Relaxed point defects in NaGeSiN3 (Cm)

Each is one defect in a periodic cell, named by the atoms that it adds and removes. Nearby atoms may have rearranged, and its site needn't be the most stable one. Unless it was free, the lattice is the bulk crystal's, which may come from another functional.

N in place of one Si atom (Ge12N37Na12Si11, charge -4, atomic moments summing to 0.7 μB), loosely relaxed in r2SCAN:
72
Lattice="0 -9.6572 0 8.4464 -4.8286 0.0087 -0.0419 0 9.9968" pbc="T T T"
Na 6.506 -9.541 0.027
Na 3.619 -4.877 0.041
Na 0.848 -9.574 0.093
N 4.013 -9.61 0.142
N 1.153 -4.773 0.183
N 6.815 -4.755 0.211
N 4.983 -12.265 0.498
N 7.76 -11.75 0.485
N 2.138 -7.417 0.496
N 7.839 -7.398 0.523
N 5.03 -6.984 0.494
N 2.197 -2.151 0.513
Ge 7.529 -11.251 2.286
Ge 2.001 -7.924 2.345
Ge 7.577 -7.941 2.31
Ge 4.763 -6.523 2.317
Ge 4.758 -3.21 2.263
Ge 1.954 -1.618 2.296
N 1.311 -9.615 2.489
N 6.852 -9.587 2.527
Na 1.789 -4.823 2.494
N 4.076 -4.842 2.483
Na 7.496 -4.753 2.519
Na 4.553 -9.618 2.63
N 6.354 -12.454 3.102
N 3.583 -11.696 3.103
N 3.604 -7.652 3.066
N 0.671 -6.814 3.113
N 6.442 -6.734 3.14
N 0.775 -2.807 3.106
Na 3.375 -5.825 4.73
Si 6.491 -12.85 4.808
Si 3.652 -11.634 4.828
Si 0.671 -6.438 4.842
Si 0.847 -3.205 4.812
Na 1.082 -9.559 4.861
Si 6.582 -6.342 4.878
Na 6.243 -9.305 5.016
N 1.055 -4.821 5.022
N 7.112 -4.732 5.018
N 3.997 -10.009 5.277
N 7.496 -11.59 5.47
N 1.804 -7.405 5.535
N 7.832 -7.419 5.525
N 4.891 -2.994 5.468
N 2.136 -2.343 5.517
N 5.175 -6.84 5.624
N 3.072 -9.669 6.225
Ge 2.024 -8.099 7.172
Ge 2.03 -1.387 7.226
Ge 7.576 -11.218 7.323
Ge 7.646 -7.914 7.34
Ge 4.811 -6.436 7.324
Na 1.876 -4.809 7.273
Ge 4.722 -3.215 7.339
Na 7.446 -4.751 7.378
N 6.94 -9.554 7.646
Na 4.73 -9.549 7.631
N 4.11 -4.824 7.792
N 1.135 -9.579 7.877
N 6.391 -12.457 8.108
N 3.609 -11.62 8.136
N 0.763 -6.74 8.104
N 0.863 -2.798 8.097
N 3.583 -7.576 8.157
N 6.477 -6.724 8.175
Si 6.476 -12.808 9.812
Si 3.672 -11.238 9.811
Si 3.648 -7.967 9.825
Si 0.837 -6.396 9.78
Si 0.881 -3.15 9.787
Si 6.509 -6.381 9.851

N in place of one Ge atom (Ge11N37Na12Si12, charge +1), loosely relaxed in r2SCAN:
72
Lattice="0 -9.6572 0 8.4464 -4.8286 0.0087 -0.0419 0 9.9968" pbc="T T T"
N 4.056 -9.654 0.194
N 1.18 -4.787 0.177
N 6.832 -4.837 0.186
N 4.949 -12.353 0.513
N 7.799 -11.834 0.488
N 2.161 -7.462 0.453
N 7.744 -7.502 0.533
N 4.934 -6.986 0.525
N 2.107 -2.041 0.54
Ge 7.679 -11.418 2.286
Ge 7.566 -8.014 2.324
Ge 4.607 -6.5 2.291
Ge 4.77 -3.212 2.31
Ge 2.028 -1.521 2.33
Na 4.78 -9.616 2.495
Na 7.479 -4.937 2.514
Na 1.75 -4.792 2.488
N 4.029 -4.832 2.624
N 7.141 -9.736 2.677
N 1.43 -9.272 2.721
N 1.926 -8.038 2.735
N 6.44 -12.545 3.108
N 3.623 -11.615 3.14
N 3.296 -7.768 3.105
N 1.001 -7.007 3.105
N 6.222 -6.978 3.145
N 0.71 -2.559 3.158
Si 6.504 -12.891 4.819
Si 0.917 -6.475 4.849
Si 6.432 -6.503 4.829
Si 0.847 -3.152 4.824
Si 3.692 -11.302 4.861
Si 3.614 -8.074 4.886
Na 6.519 -9.693 5.005
N 1.165 -4.815 4.976
Na 3.661 -4.817 5.003
Na 0.786 -9.661 5.114
N 3.992 -9.674 5.143
N 6.786 -4.874 5.081
N 4.969 -12.33 5.516
N 7.797 -11.859 5.482
N 7.739 -7.497 5.523
N 4.885 -7.008 5.501
N 2.141 -2.179 5.54
N 2.128 -7.492 5.578
Ge 7.563 -11.32 7.309
Ge 7.539 -8.011 7.335
Ge 4.707 -6.492 7.328
Ge 4.733 -3.191 7.329
Ge 1.917 -1.64 7.348
Ge 1.914 -8.008 7.38
Na 7.402 -4.859 7.447
Na 1.777 -4.792 7.398
Na 4.634 -9.672 7.464
N 6.884 -9.673 7.538
N 1.218 -9.656 7.572
N 4.04 -4.835 7.558
N 6.386 -12.522 8.126
N 3.581 -7.724 8.134
N 0.756 -6.763 8.119
N 6.352 -6.822 8.146
N 0.734 -2.834 8.147
N 3.559 -11.644 8.153
Si 6.471 -12.878 9.835
Si 0.89 -6.434 9.844
Si 3.67 -11.257 9.852
Si 3.618 -8.038 9.867
Si 6.444 -6.452 9.857
Si 0.817 -3.172 9.856
Na 6.494 -9.687 9.955
Na 0.821 -9.495 9.975
Na 3.588 -4.869 9.959

N in place of one Ge atom (Ge11N37Na12Si12, charge -1), loosely relaxed in r2SCAN:
72
Lattice="0 -9.6572 0 8.4464 -4.8286 0.0087 -0.0419 0 9.9968" pbc="T T T"
Na 6.491 -9.633 0.011
Na 3.648 -4.904 0.009
N 4.012 -9.647 0.126
N 1.166 -4.803 0.151
N 6.862 -4.794 0.186
N 2.171 -7.442 0.338
N 4.948 -12.327 0.535
N 7.768 -11.786 0.537
N 7.788 -7.459 0.547
N 4.989 -6.984 0.531
N 2.129 -2.134 0.514
Ge 7.53 -8.021 2.331
Ge 4.778 -3.213 2.333
Ge 2.005 -1.928 2.323
Ge 7.594 -11.292 2.365
Na 4.573 -9.639 2.419
N 1.761 -8.619 2.42
Ge 4.73 -6.521 2.355
Na 1.85 -5.112 2.424
Na 7.466 -4.749 2.485
N 6.833 -9.649 2.565
N 4.078 -4.835 2.588
N 1.376 -9.71 2.662
N 6.463 -6.731 3.128
N 0.759 -2.928 3.148
N 6.372 -12.483 3.163
N 3.601 -11.644 3.164
N 3.707 -7.724 3.193
N 0.672 -6.851 3.224
Si 3.684 -8.023 4.832
Si 6.506 -6.438 4.845
Si 6.484 -12.847 4.865
Si 3.669 -11.279 4.887
Si 0.831 -6.475 4.853
Si 0.856 -3.237 4.879
Na 6.442 -9.644 4.994
Na 3.631 -4.895 4.996
Na 0.854 -9.569 5.108
N 3.941 -9.668 5.205
N 1.156 -4.842 5.208
N 6.832 -4.812 5.162
N 4.923 -12.338 5.541
N 2.137 -7.474 5.544
N 7.77 -7.482 5.53
N 4.986 -6.994 5.543
N 2.109 -2.161 5.524
N 7.722 -11.82 5.577
Ge 7.534 -11.273 7.348
Ge 7.539 -7.986 7.337
Ge 4.767 -6.48 7.33
Ge 4.727 -3.193 7.347
Ge 1.913 -1.618 7.333
Ge 1.946 -7.956 7.353
Na 4.601 -9.677 7.486
Na 1.805 -4.813 7.494
Na 7.443 -4.773 7.495
N 1.257 -9.623 7.586
N 6.849 -9.624 7.595
N 4.065 -4.84 7.598
N 3.631 -7.707 8.1
N 0.722 -6.768 8.12
N 0.741 -2.825 8.134
N 6.354 -12.472 8.168
N 3.539 -11.66 8.155
N 6.412 -6.757 8.159
Si 3.675 -11.258 9.844
Si 3.626 -7.999 9.847
Si 0.868 -6.462 9.848
Si 0.805 -3.203 9.829
Si 6.478 -12.828 9.869
Si 6.475 -6.419 9.871
Na 0.901 -9.507 9.977

N in place of one Ge atom (Ge11N37Na12Si12, charge -3), loosely relaxed in r2SCAN:
72
Lattice="0 -9.6572 0 8.4464 -4.8286 0.0087 -0.0419 0 9.9968" pbc="T T T"
Na 3.704 -4.917 0.011
N 4.023 -9.673 0.069
N 1.183 -4.823 0.095
N 6.878 -4.805 0.105
Na 1.04 -9.506 0.157
N 2.222 -7.423 0.337
N 5.011 -12.32 0.515
N 7.783 -11.741 0.498
N 7.852 -7.446 0.542
N 5.038 -7.03 0.512
N 2.251 -2.28 0.481
Ge 7.631 -11.225 2.348
Ge 7.616 -8.042 2.341
Na 1.997 -4.941 2.308
Ge 4.805 -3.171 2.325
Ge 1.983 -1.653 2.313
Na 4.475 -9.655 2.393
N 0.526 -8.635 2.359
Ge 4.743 -6.61 2.354
Na 7.003 -4.837 2.425
N 6.766 -9.621 2.466
N 4.252 -4.862 2.545
N 0.763 -9.515 3.059
N 0.842 -2.994 3.133
N 6.419 -12.434 3.163
N 3.619 -11.732 3.183
N 3.634 -7.723 3.152
N 6.472 -6.825 3.153
N 0.743 -6.491 3.186
Si 6.516 -12.833 4.847
Si 3.673 -8.031 4.773
Si 6.518 -6.45 4.839
Si 0.874 -6.383 4.829
Si 3.697 -11.282 4.852
Na 6.443 -9.625 4.927
Na 3.679 -4.893 4.947
Si 0.904 -3.227 4.855
N 3.977 -9.665 5.181
N 6.788 -4.812 5.174
Na 0.8 -9.601 5.259
N 1.203 -4.796 5.358
N 4.964 -12.322 5.537
N 7.772 -11.818 5.545
N 2.14 -7.472 5.519
N 7.806 -7.459 5.522
N 4.997 -7.012 5.527
N 2.139 -2.131 5.517
Ge 7.58 -11.276 7.318
Ge 1.977 -7.96 7.336
Ge 7.6 -8.002 7.312
Ge 4.804 -6.499 7.309
Ge 4.776 -3.2 7.322
Ge 1.955 -1.628 7.329
Na 4.635 -9.682 7.463
Na 7.465 -4.794 7.547
N 1.297 -9.63 7.622
N 6.882 -9.63 7.558
Na 1.864 -4.814 7.559
N 4.125 -4.85 7.599
N 6.401 -12.472 8.141
N 3.596 -11.665 8.114
N 3.665 -7.718 8.073
N 0.754 -6.784 8.103
N 6.449 -6.795 8.139
N 0.779 -2.825 8.128
Si 6.529 -12.817 9.847
Si 3.695 -11.301 9.821
Si 3.642 -8.015 9.829
Si 0.907 -6.48 9.841
Si 0.883 -3.204 9.832
Si 6.521 -6.448 9.85
Na 6.465 -9.625 9.999

N in place of one Ge atom (Ge11N37Na12Si12, charge -5), loosely relaxed in r2SCAN:
72
Lattice="0 -9.6572 0 8.4464 -4.8286 0.0087 -0.0419 0 9.9968" pbc="T T T"
N 3.997 -9.676 0.049
N 1.157 -4.861 0.035
Na 1.127 -9.593 0.075
N 6.922 -4.793 0.138
N 2.178 -7.485 0.342
N 2.309 -2.39 0.392
N 5.03 -12.317 0.502
N 7.785 -11.767 0.523
N 7.875 -7.466 0.534
N 5.05 -7.02 0.519
Na 2.004 -4.981 2.214
Na 4.447 -9.661 2.335
Ge 7.621 -8.008 2.349
Ge 4.807 -3.2 2.313
Ge 1.866 -1.68 2.282
Ge 7.591 -11.165 2.353
N 6.693 -9.564 2.422
Ge 4.807 -6.57 2.378
N 4.198 -4.863 2.528
Na 7.702 -4.655 2.506
N 6.437 -12.464 3.116
N 3.656 -7.69 3.068
N 6.547 -6.691 3.136
N 0.868 -3.12 3.103
N 3.589 -2.06 3.085
N 0.688 -6.383 3.17
N 1.147 -10.157 3.486
N 1.302 -8.903 3.808
Si 2.885 -8.358 4.367
Si 6.493 -12.781 4.819
Si 3.602 -11.309 4.771
Si 0.756 -6.331 4.821
Si 0.897 -3.237 4.846
Na 6.106 -9.271 4.861
Si 6.534 -6.354 4.862
Na 3.568 -5.208 4.918
N 3.748 -9.675 5.078
N 6.758 -4.72 5.222
N 1.074 -4.781 5.42
N 4.938 -12.264 5.478
N 7.673 -11.717 5.522
Na 0.493 -9.907 5.53
N 7.872 -7.341 5.516
N 2.114 -7.276 5.556
N 5.165 -7.001 5.585
N 2.179 -2.279 5.564
Ge 7.549 -11.228 7.298
Na 4.584 -9.592 7.29
Ge 7.591 -7.96 7.275
Ge 1.99 -7.931 7.291
Ge 4.848 -6.481 7.267
Ge 4.784 -3.188 7.253
Ge 2.001 -1.659 7.321
Na 1.869 -4.849 7.543
N 1.349 -9.636 7.625
N 6.849 -9.583 7.567
N 4.146 -4.827 7.619
Na 7.459 -4.758 7.652
N 6.396 -12.451 8.133
N 3.662 -11.613 8.068
N 3.659 -7.655 8.088
N 0.712 -6.822 8.098
N 0.785 -2.832 8.103
N 6.477 -6.769 8.179
Si 6.528 -12.816 9.847
Si 3.712 -11.316 9.79
Si 3.637 -8.006 9.83
Si 0.883 -6.519 9.828
Si 0.895 -3.233 9.792
Si 6.548 -6.443 9.877
Na 6.447 -9.585 9.97
Na 3.667 -4.88 9.99

N in place of one Ge atom (Ge11N37Na12Si12, charge +2, atomic moments summing to 0.7 μB), loosely relaxed in r2SCAN:
72
Lattice="0 -9.6572 0 8.4464 -4.8286 0.0087 -0.0419 0 9.9968" pbc="T T T"
N 3.925 -9.635 0.226
N 1.129 -4.788 0.174
N 6.788 -4.836 0.2
N 2.235 -7.29 0.405
N 4.974 -12.288 0.519
N 7.848 -11.896 0.492
N 7.752 -7.482 0.537
N 4.94 -7.012 0.526
N 2.11 -2.077 0.543
Ge 7.681 -11.443 2.289
Ge 7.565 -8.026 2.319
Ge 4.606 -6.502 2.293
Ge 4.784 -3.211 2.303
Ge 2.044 -1.593 2.332
Na 4.767 -9.617 2.504
Na 7.463 -4.964 2.509
Na 1.74 -4.819 2.49
N 7.144 -9.757 2.636
N 4.021 -4.832 2.576
N 1.431 -9.257 2.675
N 1.912 -8.078 2.906
N 6.447 -12.562 3.106
N 3.632 -11.627 3.146
N 3.277 -7.796 3.148
N 1.016 -7.03 3.144
N 6.216 -6.994 3.135
N 0.708 -2.575 3.157
Si 6.508 -12.899 4.82
Si 6.441 -6.511 4.821
Si 0.849 -3.15 4.832
Si 3.696 -11.306 4.869
Si 3.635 -8.075 4.927
Si 0.923 -6.462 4.885
Na 6.527 -9.698 4.99
N 1.173 -4.809 4.986
Na 3.672 -4.815 4.993
Na 0.777 -9.666 5.128
N 3.997 -9.679 5.149
N 6.793 -4.883 5.074
N 4.97 -12.34 5.516
N 7.796 -11.855 5.475
N 7.739 -7.507 5.522
N 4.898 -6.997 5.499
N 2.137 -2.167 5.543
N 2.133 -7.495 5.59
Ge 7.546 -11.316 7.294
Ge 7.534 -8.013 7.333
Ge 4.719 -6.478 7.317
Ge 4.735 -3.193 7.33
Na 4.643 -9.685 7.43
Ge 1.925 -8.001 7.385
Na 7.407 -4.856 7.439
Na 1.782 -4.775 7.37
Ge 1.916 -1.626 7.351
N 6.88 -9.671 7.561
N 1.223 -9.642 7.604
N 4.04 -4.832 7.573
N 6.389 -12.524 8.125
N 3.616 -7.739 8.099
N 6.358 -6.815 8.142
N 0.745 -6.75 8.088
N 0.734 -2.829 8.139
N 3.561 -11.64 8.153
Si 6.468 -12.881 9.828
Si 3.65 -11.258 9.844
Si 3.645 -8.015 9.82
Si 0.851 -6.409 9.787
Si 6.446 -6.449 9.845
Si 0.804 -3.157 9.84
Na 6.473 -9.695 9.969
Na 0.81 -9.478 9.993
Na 3.604 -4.825 9.959

N in place of one Ge atom (Ge11N37Na12Si12, charge -2, atomic moments summing to 0.7 μB), loosely relaxed in r2SCAN:
72
Lattice="0 -9.6572 0 8.4464 -4.8286 0.0087 -0.0419 0 9.9968" pbc="T T T"
Na 6.472 -9.626 0.021
Na 3.697 -4.889 0.01
N 3.999 -9.638 0.105
N 1.179 -4.799 0.125
N 6.835 -4.785 0.142
N 2.178 -7.423 0.391
N 4.958 -12.301 0.53
N 7.758 -11.752 0.525
N 7.811 -7.444 0.549
N 5.008 -6.991 0.536
N 2.154 -2.145 0.514
N 1.019 -9.05 2.025
Ge 7.552 -8.035 2.336
Na 1.97 -5.207 2.341
Ge 4.809 -3.18 2.337
Ge 2.013 -1.92 2.336
Ge 7.622 -11.256 2.376
Na 4.489 -9.594 2.423
Ge 4.759 -6.536 2.377
N 6.777 -9.634 2.517
Na 7.333 -4.76 2.454
N 4.164 -4.823 2.569
N 1.495 -9.774 2.843
N 6.502 -6.737 3.14
N 0.795 -3.001 3.148
N 6.4 -12.454 3.172
N 3.625 -11.659 3.168
N 3.673 -7.664 3.18
N 0.682 -6.734 3.235
Si 3.687 -7.99 4.791
Si 0.843 -6.426 4.845
Si 6.519 -6.424 4.848
Si 6.503 -12.827 4.866
Si 3.687 -11.251 4.875
Si 0.875 -3.236 4.892
Na 6.444 -9.623 4.966
Na 3.626 -4.903 4.983
Na 0.876 -9.49 5.086
N 3.969 -9.638 5.196
N 6.834 -4.796 5.165
N 1.167 -4.816 5.309
N 4.937 -12.319 5.538
N 7.784 -7.462 5.529
N 2.128 -2.142 5.506
N 7.739 -11.804 5.586
N 2.158 -7.435 5.551
N 5.005 -6.985 5.555
Ge 7.565 -7.979 7.329
Ge 1.961 -7.934 7.34
Ge 4.782 -6.47 7.329
Ge 4.738 -3.178 7.336
Ge 1.927 -1.609 7.306
Ge 7.545 -11.26 7.351
N 1.272 -9.609 7.525
Na 4.607 -9.647 7.486
Na 1.823 -4.818 7.543
Na 7.445 -4.765 7.486
N 6.862 -9.609 7.602
N 4.084 -4.826 7.601
N 3.55 -11.643 8.138
N 3.632 -7.676 8.114
N 0.722 -6.783 8.134
N 0.758 -2.799 8.137
N 6.361 -12.457 8.16
N 6.429 -6.76 8.153
Si 3.675 -11.251 9.833
Na 0.877 -9.531 9.825
Si 0.83 -3.193 9.833
Si 6.484 -12.806 9.862
Si 3.613 -7.982 9.868
Si 0.876 -6.469 9.864
Si 6.483 -6.421 9.865

N in place of one Ge atom (Ge11N37Na12Si12, charge -4, atomic moments summing to 0.6 μB), loosely relaxed in r2SCAN:
72
Lattice="0 -9.6572 0 8.4464 -4.8286 0.0087 -0.0419 0 9.9968" pbc="T T T"
N 3.979 -9.686 0.048
Na 3.712 -4.905 0.01
N 1.14 -4.842 0.049
N 6.884 -4.819 0.113
Na 1.063 -9.466 0.25
N 2.246 -7.381 0.319
N 2.296 -2.395 0.435
N 5.022 -12.315 0.517
N 7.781 -11.765 0.495
N 7.857 -7.472 0.543
N 5.048 -7.034 0.505
Na 2.028 -4.935 2.209
Ge 7.614 -11.237 2.348
Ge 4.796 -3.161 2.335
Ge 1.848 -1.657 2.275
Na 4.355 -9.629 2.375
N 6.669 -9.644 2.401
N 0.732 -8.487 2.428
Ge 7.594 -8.096 2.35
Ge 4.778 -6.577 2.351
Na 7.304 -4.837 2.437
N 4.241 -4.85 2.531
N 6.505 -6.795 3.14
N 3.567 -2.053 3.144
N 6.423 -12.466 3.161
N 1.021 -9.373 3.182
N 3.656 -7.665 3.154
N 0.825 -3.103 3.152
N 0.658 -6.211 3.251
Si 6.501 -12.851 4.845
Si 3.661 -11.272 4.812
Si 3.657 -8.023 4.759
Si 6.516 -6.449 4.834
Na 6.426 -9.655 4.879
Si 0.85 -6.335 4.868
Na 3.639 -4.914 4.94
Si 0.891 -3.263 4.871
N 3.974 -9.661 5.167
N 6.773 -4.82 5.217
Na 0.772 -9.639 5.278
N 4.937 -12.327 5.51
N 7.751 -11.829 5.55
N 2.132 -7.459 5.516
N 7.788 -7.477 5.517
N 4.994 -7.011 5.523
N 1.2 -4.787 5.501
N 2.118 -2.13 5.504
Ge 7.568 -11.291 7.319
Ge 1.976 -7.964 7.323
Ge 7.592 -8.023 7.302
Ge 4.81 -6.502 7.302
Ge 4.774 -3.208 7.299
Ge 1.957 -1.643 7.32
Na 4.623 -9.683 7.437
N 1.315 -9.639 7.628
N 6.866 -9.647 7.57
N 4.131 -4.856 7.608
Na 1.871 -4.836 7.643
Na 7.488 -4.807 7.572
N 6.394 -12.493 8.136
N 3.61 -11.662 8.084
N 3.669 -7.722 8.063
N 0.735 -6.82 8.103
N 6.451 -6.809 8.139
N 0.765 -2.827 8.113
Si 6.525 -12.834 9.849
Si 3.685 -11.329 9.805
Si 3.643 -8.014 9.821
Si 0.893 -6.497 9.833
Si 0.883 -3.22 9.81
Si 6.536 -6.465 9.854
Na 6.426 -9.65 9.998

N in place of one Ge atom (Ge11N37Na12Si12, charge -6, atomic moments summing to 0.7 μB), loosely relaxed in r2SCAN:
72
Lattice="0 -9.6572 0 8.4464 -4.8286 0.0087 -0.0419 0 9.9968" pbc="T T T"
N 3.998 -9.679 0.021
N 1.082 -4.878 0.022
Na 1.197 -9.59 0.085
N 6.92 -4.804 0.137
N 2.209 -7.453 0.329
N 2.392 -2.526 0.296
N 5.06 -12.289 0.509
N 7.807 -11.808 0.531
N 7.886 -7.467 0.524
N 5.06 -7.026 0.519
Na 1.984 -4.953 2.186
Ge 7.592 -11.174 2.349
Na 4.411 -9.665 2.305
Ge 7.635 -8.009 2.342
Ge 4.781 -3.177 2.312
Ge 1.8 -1.533 2.318
N 6.691 -9.569 2.397
Ge 4.799 -6.566 2.379
N 4.187 -4.855 2.512
Na 7.768 -4.628 2.51
N 6.432 -12.47 3.112
N 3.569 -11.704 3.095
N 3.65 -7.687 3.074
N 6.545 -6.689 3.124
N 0.868 -3.132 3.097
N 0.689 -6.386 3.171
N 1.03 -0.621 3.711
N 1.252 -8.946 3.875
Si 2.833 -8.384 4.337
Si 6.491 -12.777 4.815
Si 3.596 -11.311 4.772
Na 6.074 -9.236 4.81
Si 0.758 -6.329 4.823
Si 0.893 -3.219 4.836
Si 6.546 -6.346 4.851
Na 3.556 -5.22 4.9
N 3.73 -9.673 5.075
N 6.715 -4.714 5.245
N 1.039 -4.774 5.423
N 4.952 -12.24 5.476
N 7.681 -11.731 5.524
N 7.869 -7.332 5.522
N 2.134 -7.247 5.547
Na 0.425 -9.838 5.641
N 5.176 -7.002 5.575
N 2.212 -2.331 5.591
Ge 4.8 -3.183 7.241
Ge 7.552 -11.232 7.295
Na 4.589 -9.571 7.267
Ge 7.594 -7.967 7.267
Ge 2.011 -7.926 7.273
Ge 4.86 -6.469 7.253
Ge 2.02 -1.671 7.324
Na 1.869 -4.845 7.54
N 6.849 -9.589 7.573
N 4.151 -4.819 7.615
N 1.388 -9.635 7.652
Na 7.491 -4.759 7.709
N 3.707 -11.579 8.032
N 6.412 -12.462 8.137
N 3.675 -7.646 8.075
N 0.718 -6.834 8.088
N 0.779 -2.832 8.093
N 6.482 -6.767 8.174
Si 3.716 -11.335 9.768
Si 3.654 -8.006 9.816
Si 0.886 -6.531 9.819
Si 0.918 -3.24 9.783
Si 6.535 -12.827 9.855
Si 6.555 -6.452 9.877
Na 6.46 -9.613 9.965
Na 3.637 -4.847 9.992

Na in place of one N atom (Ge12N35Na13Si12, charge +2), loosely relaxed in r2SCAN:
72
Lattice="0 -9.6572 0 8.4464 -4.8286 0.0087 -0.0419 0 9.9968" pbc="T T T"
N 6.864 -4.829 0.15
N 4.034 -9.658 0.166
N 1.203 -4.83 0.163
N 4.975 -12.33 0.508
N 7.8 -11.825 0.512
N 2.165 -7.512 0.462
N 7.802 -7.487 0.512
N 4.975 -6.986 0.51
N 2.17 -2.15 0.465
Ge 2 -8.031 2.221
Ge 1.999 -1.616 2.221
Ge 7.588 -11.322 2.304
Ge 7.591 -7.994 2.304
Ge 4.757 -6.46 2.298
Ge 4.756 -3.193 2.297
Na 4.744 -9.647 2.453
Na 1.786 -4.825 2.496
Na 7.475 -4.833 2.45
N 7.008 -9.657 2.635
N 4.058 -4.826 2.567
N 6.397 -12.503 3.11
N 3.594 -11.619 3.121
N 3.591 -7.684 3.124
N 0.768 -6.959 3.122
N 6.392 -6.823 3.114
N 0.771 -2.695 3.122
Na 1.747 -9.649 4.347
Si 6.467 -12.847 4.811
Si 3.729 -11.3 4.84
Si 3.729 -8.011 4.842
Si 0.876 -6.485 4.817
Si 6.464 -6.472 4.813
Si 0.877 -3.169 4.818
Na 6.515 -9.658 4.998
N 1.169 -4.826 5.018
Na 3.71 -4.83 4.97
N 3.973 -9.655 5.094
N 6.636 -4.831 5.1
N 4.966 -12.294 5.525
N 7.793 -11.893 5.517
N 2.135 -7.54 5.504
N 7.794 -7.42 5.518
N 4.967 -7.023 5.531
N 2.135 -2.11 5.504
Na 0.191 -9.686 5.759
Ge 7.569 -11.309 7.308
Ge 1.956 -8.001 7.342
Ge 7.572 -8.005 7.31
Ge 4.763 -6.472 7.324
Ge 4.763 -3.186 7.321
Ge 1.959 -1.653 7.345
Na 4.649 -9.655 7.408
Na 1.816 -4.827 7.388
N 6.902 -9.656 7.513
N 4.078 -4.829 7.556
N 1.283 -9.656 7.652
Na 7.345 -4.827 7.733
N 6.391 -12.483 8.144
N 3.602 -11.631 8.118
N 3.602 -7.687 8.118
N 0.769 -6.797 8.112
N 6.391 -6.834 8.145
N 0.772 -2.86 8.114
Si 6.482 -12.855 9.847
Si 3.701 -11.272 9.814
Si 3.7 -8.044 9.813
Si 6.482 -6.461 9.848
Si 0.842 -6.44 9.814
Si 0.845 -3.218 9.816
Na 0.845 -9.66 9.912
Na 6.484 -9.66 9.943
Na 3.621 -4.831 9.964

Na in place of one N atom (Ge12N35Na13Si12, charge +4), loosely relaxed in r2SCAN:
72
Lattice="0 -9.6572 0 8.4464 -4.8286 0.0087 -0.0419 0 9.9968" pbc="T T T"
Na 6.465 -9.678 0.043
N 4 -9.677 0.151
N 1.09 -4.846 0.193
N 2.21 -7.451 0.416
N 4.992 -7.033 0.378
N 7.808 -7.482 0.492
N 6.594 -4.963 0.451
N 2.178 -2.233 0.53
N 5.025 -12.264 0.582
N 7.979 -12.112 0.699
Ge 5.351 -5.847 1.783
Ge 1.291 -8.093 1.868
Ge 7.545 -8.006 2.292
Ge 1.961 -1.693 2.305
Ge 7.538 -11.254 2.401
Na 1.765 -4.741 2.43
Ge 4.757 -3.082 2.373
N 6.819 -9.639 2.519
Na 4.516 -9.503 2.518
N 4.093 -4.792 2.508
N 1.474 -9.636 2.654
Na 7.65 -4.869 2.795
N 0.804 -6.813 3.123
N 6.279 -6.842 3.06
N 0.718 -2.791 3.124
N 6.416 -12.51 3.172
N 3.576 -11.609 3.189
Na 3.316 -6.768 3.379
Si 6.458 -6.494 4.792
Si 0.842 -3.225 4.812
Si 6.489 -12.89 4.87
Si 3.677 -11.338 4.9
Si 0.853 -6.495 4.864
Na 0.947 -9.682 5.011
Na 6.489 -9.724 4.974
N 1.197 -4.863 5.058
N 6.787 -4.875 5.069
Na 3.679 -4.689 5.096
N 4.051 -9.702 5.19
N 7.712 -7.567 5.461
N 4.907 -6.952 5.53
N 2.124 -2.201 5.532
N 4.968 -12.34 5.588
N 7.776 -11.884 5.561
Si 3.724 -8.17 5.579
N 2.132 -7.533 5.558
Ge 7.57 -8.058 7.274
Na 7.47 -4.82 7.258
Ge 1.938 -1.696 7.336
Ge 7.528 -11.33 7.352
Ge 1.828 -8.047 7.403
Ge 4.769 -6.397 7.367
Na 1.781 -4.833 7.366
Ge 4.767 -3.2 7.401
Na 4.695 -9.806 7.619
N 1.23 -9.708 7.591
N 6.89 -9.681 7.638
N 4.028 -4.817 7.64
N 3.616 -7.781 7.981
N 6.46 -6.75 8.043
N 0.737 -6.778 8.125
N 0.75 -2.882 8.118
N 6.442 -12.604 8.243
N 3.569 -11.683 8.174
Si 6.504 -6.577 9.728
Na 0.721 -9.957 9.841
Si 3.688 -8.085 9.781
Si 0.861 -6.431 9.794
Si 0.833 -3.238 9.813
Si 3.67 -11.298 9.861
Na 3.458 -4.731 9.943
Si 6.466 -12.934 9.956
